Relaxed point defects in Ho2ScRu2Si3 (Amm2)

Each is one defect in a periodic cell, named by the atoms that it adds and removes. Nearby atoms may have rearranged, and its site needn't be the most stable one. Unless it was free, the lattice is the bulk crystal's, which may come from another functional.

One Ho vacancy (Ho19Ru20Sc10Si30), relaxed in r2SCAN:
79
Lattice="0 0 -10.428 0 -10.2862 5.214 -13.547 0 0" pbc="T T T"
Si -10.687 0 -9.226
Si -2.859 0 -9.226
Ho 0 0 -9.001
Si -6.773 0 -8.44
Ru -11.277 -2.042 -8.202
Ru -2.27 -2.042 -8.202
Ru -9.099 -4.086 -7.412
Ru -4.448 -4.086 -7.412
Ru -9.105 0 -7.391
Ru -4.442 0 -7.391
Si 0 -6.163 -6.94
Si 0 -2.048 -6.947
Ho -6.773 -6.017 -6.614
Ho -6.773 -2.111 -6.619
Si -9.703 -6.143 -6.394
Si -3.844 -6.143 -6.394
Si -9.701 -2.046 -6.392
Si -3.846 -2.046 -6.392
Sc -11.701 -8.234 -6.077
Sc -1.846 -8.234 -6.077
Sc -11.714 -4.105 -6.065
Sc -1.833 -4.105 -6.065
Sc -11.716 0 -6.054
Sc -1.831 0 -6.054
Ho -8.586 -8.296 -4.458
Ho -4.961 -8.296 -4.458
Ho -8.64 -4.104 -4.346
Ho -4.907 -4.104 -4.346
Ho -8.601 0 -4.273
Ho -4.946 0 -4.273
Si -10.695 -6.193 -4.021
Si -2.852 -6.193 -4.021
Si -10.735 -2.06 -4.017
Si -2.812 -2.06 -4.017
Ho 0 -6.181 -3.78
Ho 0 -2.07 -3.765
Si -6.773 -6.222 -3.466
Ru -11.277 -8.244 -2.988
Ru -2.27 -8.244 -2.988
Ru -11.295 -4.134 -2.976
Ru -2.252 -4.134 -2.976
Si -6.773 -1.946 -3.033
Ru -11.284 0 -2.964
Ru -2.263 0 -2.964
Ru -9.099 -6.2 -2.198
Ru -4.448 -6.2 -2.198
Ru -9.137 -2.103 -2.232
Ru -4.41 -2.103 -2.232
Si 0 -8.238 -1.733
Si 0 -4.123 -1.726
Si 0 0 -1.727
Ho -6.773 -8.175 -1.405
Ho -6.773 -4.269 -1.4
Si -9.578 0 -1.269
Si -3.969 0 -1.269
Si -9.701 -8.241 -1.178
Si -3.846 -8.241 -1.178
Si -9.703 -4.143 -1.18
Si -3.844 -4.143 -1.18
Sc -11.714 -6.181 -0.851
Sc -1.833 -6.181 -0.851
Sc -11.701 -2.052 -0.863
Sc -1.846 -2.052 -0.863
Ho -8.586 -1.99 0.756
Ho -4.961 -1.99 0.756
Ho -8.64 -6.182 0.868
Ho -4.907 -6.182 0.868
Si -10.735 -8.226 1.197
Si -2.812 -8.226 1.197
Si -10.695 -4.093 1.193
Si -2.852 -4.093 1.193
Ho 0 -8.217 1.449
Ho 0 -4.106 1.434
Si -6.773 -4.064 1.748
Si -6.773 -8.341 2.181
Ru -11.295 -6.152 2.238
Ru -2.252 -6.152 2.238
Ru -9.137 -8.183 2.982
Ru -4.41 -8.183 2.982

One Sc vacancy (Ho20Ru20Sc9Si30), relaxed in r2SCAN:
79
Lattice="0 0 -10.428 0 -10.2862 5.214 -13.547 0 0" pbc="T T T"
Si -10.699 0 -9.242
Si -2.813 0 -9.241
Ho -13.511 0 -8.926
Si -6.765 0 -8.603
Ru -2.263 -2.068 -8.208
Ru -11.305 -2.035 -8.168
Ru -9.097 -4.109 -7.394
Ru -4.439 -4.128 -7.434
Ru -9.114 0 -7.439
Ru -4.438 0 -7.434
Si -0.009 -6.209 -6.975
Si -0.026 -2.14 -6.993
Ho -6.771 -6.17 -6.644
Ho -6.795 -2.065 -6.635
Si -9.691 -6.17 -6.389
Si -3.845 -6.18 -6.419
Si -3.864 -2.065 -6.425
Si -9.732 -2.025 -6.377
Sc -11.713 -8.225 -6.068
Sc -1.824 -8.242 -6.075
Sc -11.725 -4.148 -6.094
Sc -1.831 -4.121 -6.083
Sc -1.864 0 -6.103
Ho -8.632 -8.228 -4.38
Ho -4.904 -8.23 -4.386
Ho -8.654 -4.113 -4.368
Ho -4.908 -4.106 -4.397
Ho -8.69 0 -4.398
Ho -4.907 0 -4.402
Si -10.72 -6.196 -3.969
Si -2.84 -6.165 -4.033
Si -2.822 -2.056 -4.038
Si -10.697 -2.029 -3.952
Ho -0.011 -6.121 -3.809
Ho -13.517 -2.015 -3.834
Si -6.771 -6.17 -3.403
Si -6.775 -2.051 -3.408
Ru -11.305 -8.251 -2.954
Ru -2.263 -8.219 -2.994
Ru -11.285 -4.111 -2.973
Ru -2.254 -4.109 -2.999
Ru -2.235 0 -3.011
Ru -11.264 0 -2.853
Ru -9.097 -6.177 -2.18
Ru -4.439 -6.158 -2.22
Ru -9.077 -2.062 -2.161
Ru -4.431 -2.051 -2.22
Si -0.026 -8.146 -1.779
Si -0.009 -4.078 -1.761
Si -13.544 0 -1.738
Ho -6.795 -8.221 -1.421
Ho -6.771 -4.116 -1.43
Ho -6.762 0 -1.435
Si -9.732 -8.261 -1.163
Si -3.864 -8.221 -1.211
Si -9.691 -4.117 -1.175
Si -3.845 -4.106 -1.205
Si -3.837 0 -1.207
Si -9.665 0 -1.14
Sc -1.831 -6.166 -0.869
Sc -11.725 -6.138 -0.88
Sc -11.713 -2.061 -0.854
Sc -1.824 -2.045 -0.861
Ho -8.654 -6.174 0.846
Ho -4.908 -6.18 0.817
Ho -8.632 -2.059 0.834
Ho -4.904 -2.056 0.828
Si -2.822 -8.23 1.176
Si -10.72 -4.09 1.245
Si -2.84 -4.121 1.181
Si -10.697 -8.257 1.262
Ho -13.517 -8.272 1.38
Ho -0.011 -4.165 1.405
Si -6.775 -8.235 1.806
Si -6.771 -4.116 1.811
Ru -11.285 -6.175 2.241
Ru -2.254 -6.178 2.215
Ru -4.431 -8.235 2.994
Ru -9.077 -8.224 3.053

One Ru vacancy (Ho20Ru19Sc10Si30), relaxed in r2SCAN:
79
Lattice="0 0 -10.428 0 -10.2862 5.214 -13.547 0 0" pbc="T T T"
Si -2.835 0 -9.24
Si -10.724 0 -9.121
Ho -0.005 0 -9.003
Si -6.639 0 -8.682
Ru -11.319 -2.076 -8.216
Ru -2.253 -2.06 -8.208
Ru -9.118 -4.063 -7.435
Ru -4.448 -4.106 -7.425
Ru -4.401 0 -7.407
Si -0.001 -6.169 -6.952
Si -0.004 -2.061 -6.946
Ho -6.774 -6.176 -6.659
Ho -6.737 -2.098 -6.66
Si -9.675 -6.159 -6.42
Si -3.85 -6.168 -6.422
Si -3.831 -2.059 -6.406
Si -9.746 -2.033 -6.4
Sc -11.715 -8.215 -6.096
Sc -1.835 -8.225 -6.073
Sc -11.713 -4.122 -6.078
Sc -1.833 -4.115 -6.075
Sc -11.667 0 -6.121
Sc -1.827 0 -6.075
Ho -8.645 -8.284 -4.356
Ho -4.894 -8.211 -4.414
Ho -8.644 -4.099 -4.4
Ho -4.903 -4.119 -4.397
Ho -8.64 0 -4.394
Ho -4.902 0 -4.41
Si -10.707 -6.157 -4.047
Si -2.832 -6.169 -4.026
Si -2.83 -2.058 -4.03
Si -10.719 -2.041 -4.004
Ho -0.002 -6.169 -3.787
Ho -0.003 -2.056 -3.779
Si -6.788 -6.162 -3.443
Si -6.771 -2.048 -3.423
Ru -11.319 -8.21 -3.002
Ru -2.253 -8.226 -2.994
Ru -11.282 -4.118 -2.975
Ru -2.252 -4.112 -2.994
Ru -2.255 0 -2.994
Ru -11.279 0 -2.908
Ru -9.118 -6.223 -2.221
Ru -4.448 -6.18 -2.211
Ru -9.099 -2.055 -2.195
Ru -4.436 -2.06 -2.22
Si -0.004 -8.225 -1.732
Si -0.001 -4.117 -1.738
Si -0.013 0 -1.733
Ho -6.737 -8.188 -1.446
Ho -6.774 -4.111 -1.445
Ho -6.765 0 -1.422
Si -9.746 -8.254 -1.186
Si -3.831 -8.228 -1.192
Si -9.675 -4.127 -1.206
Si -3.85 -4.118 -1.208
Si -3.85 0 -1.207
Si -9.661 0 -1.142
Sc -11.713 -6.164 -0.864
Sc -1.833 -6.172 -0.861
Sc -11.715 -2.072 -0.882
Sc -1.835 -2.061 -0.859
Ho -8.644 -6.187 0.814
Ho -4.903 -6.167 0.817
Ho -4.894 -2.075 0.8
Ho -8.645 -2.002 0.858
Si -10.719 -8.245 1.21
Si -2.83 -8.228 1.184
Si -10.707 -4.129 1.167
Si -2.832 -4.117 1.188
Ho -0.003 -8.231 1.435
Ho -0.002 -4.117 1.427
Si -6.771 -8.239 1.791
Si -6.788 -4.124 1.771
Ru -11.282 -6.168 2.239
Ru -2.252 -6.174 2.22
Ru -9.099 -8.231 3.019
Ru -4.436 -8.226 2.994

One Si vacancy (Ho20Ru20Sc10Si29), relaxed in r2SCAN:
79
Lattice="0 0 -10.428 0 -10.2862 5.214 -13.547 0 0" pbc="T T T"
Si -10.732 0 -9.243
Si -2.815 0 -9.243
Ho 0 0 -8.984
Ru -11.304 -2.073 -8.207
Ru -2.243 -2.073 -8.207
Ru -9.111 -4.125 -7.431
Ru -4.436 -4.125 -7.431
Ru -9.245 0 -7.347
Ru -4.302 0 -7.347
Si 0 -6.173 -6.942
Si 0 -2.065 -6.939
Ho -6.773 -6.183 -6.657
Ho -6.773 -1.858 -6.742
Si -9.697 -6.173 -6.408
Si -3.85 -6.173 -6.408
Si -9.692 -2.097 -6.405
Si -3.855 -2.097 -6.405
Sc -11.72 -8.223 -6.071
Sc -1.827 -8.223 -6.071
Sc -11.717 -4.113 -6.07
Sc -1.83 -4.113 -6.07
Sc -11.695 0 -6.077
Sc -1.852 0 -6.077
Ho -8.682 -8.239 -4.382
Ho -4.865 -8.239 -4.382
Ho -8.625 -4.114 -4.406
Ho -4.922 -4.114 -4.406
Ho -8.647 0 -4.403
Ho -4.9 0 -4.403
Si -10.71 -6.157 -4.025
Si -2.837 -6.157 -4.025
Si -10.71 -2.056 -4.01
Si -2.837 -2.056 -4.01
Ho 0 -6.162 -3.776
Ho 0 -2.047 -3.774
Si -6.773 -6.221 -3.395
Si -6.773 -2.063 -3.443
Ru -11.304 -8.213 -2.993
Ru -2.243 -8.213 -2.993
Ru -11.285 -4.11 -2.987
Ru -2.262 -4.11 -2.987
Ru -11.285 0 -2.97
Ru -2.262 0 -2.97
Ru -9.111 -6.161 -2.217
Ru -4.436 -6.161 -2.217
Ru -9.101 -2.054 -2.189
Ru -4.446 -2.054 -2.189
Si 0 -8.221 -1.725
Si 0 -4.113 -1.728
Si 0 0 -1.715
Ho -6.773 -8.429 -1.528
Ho -6.773 0 -1.5
Ho -6.773 -4.103 -1.443
Si -9.692 -8.19 -1.191
Si -3.855 -8.19 -1.191
Si -9.697 -4.113 -1.194
Si -3.85 -4.113 -1.194
Si -9.693 0 -1.174
Si -3.853 0 -1.174
Sc -11.717 -6.173 -0.856
Sc -1.83 -6.173 -0.856
Sc -11.72 -2.063 -0.857
Sc -1.827 -2.063 -0.857
Ho -8.625 -6.172 0.808
Ho -4.922 -6.172 0.808
Ho -8.682 -2.047 0.832
Ho -4.865 -2.047 0.832
Si -10.71 -8.231 1.204
Si -2.837 -8.231 1.204
Si -10.71 -4.129 1.189
Si -2.837 -4.129 1.189
Ho 0 -8.239 1.44
Ho 0 -4.124 1.438
Si -6.773 -8.223 1.771
Si -6.773 -4.065 1.819
Ru -11.285 -6.176 2.227
Ru -2.262 -6.176 2.227
Ru -9.101 -8.232 3.025
Ru -4.446 -8.232 3.025
